Relaxed surfaces of Pd2LiBe15 (P-6m2)

Miller indices refer to the conventional cell with roughly a = 4.2 Å, c = 10.6 Å. A slab's termination, or an adsorbate's site, needn't be the most stable one. Unless it was free, the lattice is the bulk crystal's, which may come from another functional.

A (0001) slab (15 Be, 1 Li and 2 Pd atoms), relaxed in r2SCAN with the first 6 atoms held:
18
Lattice="4.2375 0 0 -2.1188 3.6698 0 0 0 23.4319" pbc="T T F"
Be 2.119 0.003 10.616
Be 1.062 1.834 10.616
Be 3.176 1.834 10.616
Li 0 0 12.401
Be 2.119 1.223 12.401
Be 0 2.447 12.401
Be -0.696 1.209 7.07
Be 1.42 2.462 7.07
Be -0.724 3.668 7.07
Be 2.119 1.223 8.793
Be 0 2.447 8.794
Pd 0 0 9.252
Be 2.119 0 14.185
Be -1.059 1.835 14.185
Be 1.059 1.835 14.185
Pd 0 0 15.53
Be 2.119 1.223 15.976
Be 0 2.447 15.977

A (10-10) slab (45 Be, 3 Li and 6 Pd atoms), relaxed in r2SCAN with the first 22 atoms held:
54
Lattice="4.2375 0 0 0 10.5218 0 0 0 25.2894" pbc="T T F"
Be 0 0 10.81
Be 0 3.891 10.81
Be 2.119 5.261 10.803
Be 0 6.631 10.81
Be 1.057 1.785 11.42
Be 3.181 1.785 11.42
Be 1.057 8.736 11.42
Be 3.181 8.736 11.42
Be 2.119 0 12.033
Be 2.119 3.509 12.033
Be 2.119 7.013 12.033
Be 1.054 5.261 12.648
Be 3.184 5.261 12.648
Li 0 0 13.256
Be 2.119 1.785 13.259
Pd 0 3.183 13.256
Pd 0 7.339 13.256
Be 2.119 8.736 13.259
Be 2.119 0 14.48
Be 2.119 3.891 14.48
Be 0 5.261 14.473
Be 2.119 6.631 14.48
Be 2.119 0 7.241
Be 1.106 1.772 7.849
Be 3.132 1.772 7.849
Be 1.106 8.75 7.849
Be 3.132 8.75 7.849
Be 0 0 7.918
Be 0 3.538 8.531
Be 0 6.984 8.531
Be 1.036 5.261 9.032
Be 3.202 5.261 9.032
Pd 2.119 3.189 9.527
Pd 2.119 7.333 9.527
Li 2.119 0 9.605
Be 0 1.785 9.603
Be 0 8.736 9.603
Be 1.072 1.76 15.137
Be 3.166 1.76 15.137
Be 1.072 8.761 15.137
Be 3.166 8.761 15.137
Be 0 3.506 15.642
Be 0 7.016 15.642
Be 0 0 15.759
Be 1.069 5.261 16.256
Be 3.169 5.261 16.256
Pd 2.119 3.201 16.869
Pd 2.119 7.32 16.869
Be 0 1.907 17.017
Be 0 8.615 17.017
Li 2.119 0 17.14
Be 0 4.046 17.768
Be 0 6.476 17.768
Be 2.119 5.261 18.094

A (10-11) slab (45 Be, 3 Li and 6 Pd atoms), relaxed in r2SCAN with the first 23 atoms held:
54
Lattice="4.2375 0 0 2.1188 11.1434 0 0 0 24.5489" pbc="T T F"
Be 4.238 4.567 10.022
Be 2.119 8.248 10.02
Be 2.119 5.858 10.479
Be 4.238 2.508 10.606
Li 4.238 9.935 10.605
Be 4.238 0.476 11.196
Pd 2.119 1.797 11.653
Be 3.175 7.645 11.748
Be 5.3 7.645 11.748
Be 1.065 3.959 11.763
Be 3.173 3.959 11.763
Be 4.238 5.816 11.76
Be 2.119 9.532 11.76
Be 4.238 9.129 12.915
Be 3.175 11.017 12.924
Be 5.3 11.017 12.924
Be 4.238 2.063 13.042
Pd 2.119 5.721 13.022
Be 2.119 3.358 13.487
Be 4.238 7.04 13.485
Be 4.238 4.65 13.944
Be 2.119 1.299 14.071
Li 2.119 8.726 14.07
Li 4.238 0.296 7.119
Be 2.119 3.689 7.295
Be 2.119 1.729 7.782
Pd 4.238 3.022 8.222
Be 1.069 5.156 8.302
Be 3.168 5.156 8.302
Be 2.119 6.959 8.418
Be 3.216 8.877 8.355
Be 5.259 8.877 8.355
Be 4.238 10.718 8.388
Be 1.05 1.099 9.441
Be 3.188 1.099 9.441
Be 2.119 10.371 9.373
Pd 4.238 6.923 9.525
Be 2.119 3.265 9.659
Be 4.238 10.43 14.678
Pd 4.238 0.56 15.097
Be 1.055 2.718 15.178
Be 3.182 2.718 15.178
Be 2.119 4.575 15.157
Be 3.183 6.424 15.328
Be 5.293 6.424 15.328
Be 4.238 8.315 15.457
Be 2.119 0.987 16.233
Be 2.119 8.05 16.35
Pd 4.238 4.433 16.443
Be 3.14 9.951 16.363
Be 5.335 9.951 16.363
Be 4.238 2.103 16.939
Be 2.119 3.279 17.016
Be 2.119 5.493 16.987

A (20-21) slab (90 Be, 6 Li and 12 Pd atoms), relaxed in r2SCAN with the first 48 atoms held:
108
Lattice="4.2375 0 0 2.1188 21.3612 0 0 0 26.2649" pbc="T T F"
Be 3.175 18.657 11.05
Be 5.3 18.657 11.05
Be 4.238 7.976 11.054
Be 4.238 2.993 11.424
Li 2.119 9.735 11.358
Be 4.238 16.854 11.357
Be 1.057 0.813 11.663
Be 3.181 0.813 11.663
Be 2.119 4.343 11.653
Be 4.238 11.493 11.668
Be 3.173 15.022 11.662
Be 5.302 15.022 11.662
Be 4.238 5.692 11.894
Pd 2.119 12.871 11.905
Be 4.238 20.31 11.96
Be 2.119 2.406 12.563
Be 4.238 9.525 12.563
Pd 2.119 16.965 12.619
Be 1.057 7.661 12.857
Be 3.181 7.661 12.857
Be 4.238 18.341 12.862
Be 2.119 5.858 13.165
Be 4.238 13.358 13.231
Li 2.119 20.1 13.165
Be 2.119 0.497 13.475
Be 1.054 4.026 13.47
Be 3.184 4.026 13.47
Be 3.181 11.179 13.471
Be 5.294 11.179 13.471
Be 2.119 14.709 13.46
Pd 4.238 1.875 13.712
Be 4.238 16.057 13.702
Be 2.119 9.315 13.768
Pd 4.238 5.969 14.426
Be 2.119 12.772 14.371
Be 4.238 19.89 14.37
Be 2.119 7.345 14.669
Be 3.181 18.027 14.665
Be 5.294 18.027 14.665
Be 2.119 2.362 15.039
Li 4.238 9.104 14.973
Be 2.119 16.223 14.973
Be 1.062 0.183 15.278
Be 3.175 0.183 15.278
Be 4.238 3.713 15.268
Be 2.119 10.863 15.283
Be 3.184 14.392 15.277
Be 5.291 14.392 15.277
Be 4.238 21.123 7.233
Be 2.119 14.027 7.299
Be 3.225 19.273 7.539
Be 5.25 19.273 7.54
Li 4.238 10.66 7.672
Be 2.119 21.014 7.868
Be 2.119 17.423 7.958
Be 1.106 1.403 8.142
Be 3.131 1.403 8.142
Be 2.119 12.174 8.098
Be 3.168 15.638 8.057
Be 5.307 15.639 8.057
Pd 4.238 13.528 8.319
Be 2.119 10.154 9.043
Pd 4.238 17.606 8.965
Be 4.237 3.022 9.129
Be 1.098 8.334 9.31
Be 3.14 8.334 9.309
Be 2.119 19.002 9.273
Li 4.238 20.724 9.577
Be 4.238 6.451 9.67
Be 2.119 14.001 9.7
Be 3.187 11.827 9.84
Be 5.288 11.827 9.839
Be 4.238 15.351 9.839
Be 4.238 1.098 9.871
Be 1.038 4.649 9.896
Be 3.2 4.649 9.896
Pd 2.119 2.508 10.038
Be 4.238 9.97 10.075
Be 2.119 16.661 10.153
Be 4.237 13.414 10.744
Pd 2.119 6.581 10.771
Be 2.119 20.505 10.849
Be 2.119 5.059 15.516
Pd 4.238 12.242 15.537
Be 2.119 19.677 15.599
Be 4.238 1.775 16.114
Pd 4.238 16.327 16.196
Be 2.119 8.926 16.402
Be 2.118 17.615 16.531
Be 1.066 7.049 16.586
Be 3.171 7.049 16.586
Be 2.119 12.828 16.551
Be 4.236 5.208 16.702
Be 1.069 3.374 17.013
Be 3.168 3.373 17.013
Be 3.219 10.674 17.021
Be 5.257 10.674 17.02
Be 2.119 15.34 16.966
Li 4.237 19.432 16.983
Be 4.238 14.126 17.093
Be 2.119 21.304 17.166
Pd 2.119 1.237 17.254
Be 4.237 8.803 17.331
Pd 2.118 5.272 17.99
Be 4.238 1.905 18.3
Be 4.238 6.406 18.368
Be 4.237 4.24 18.723
Be 2.119 3.01 18.822
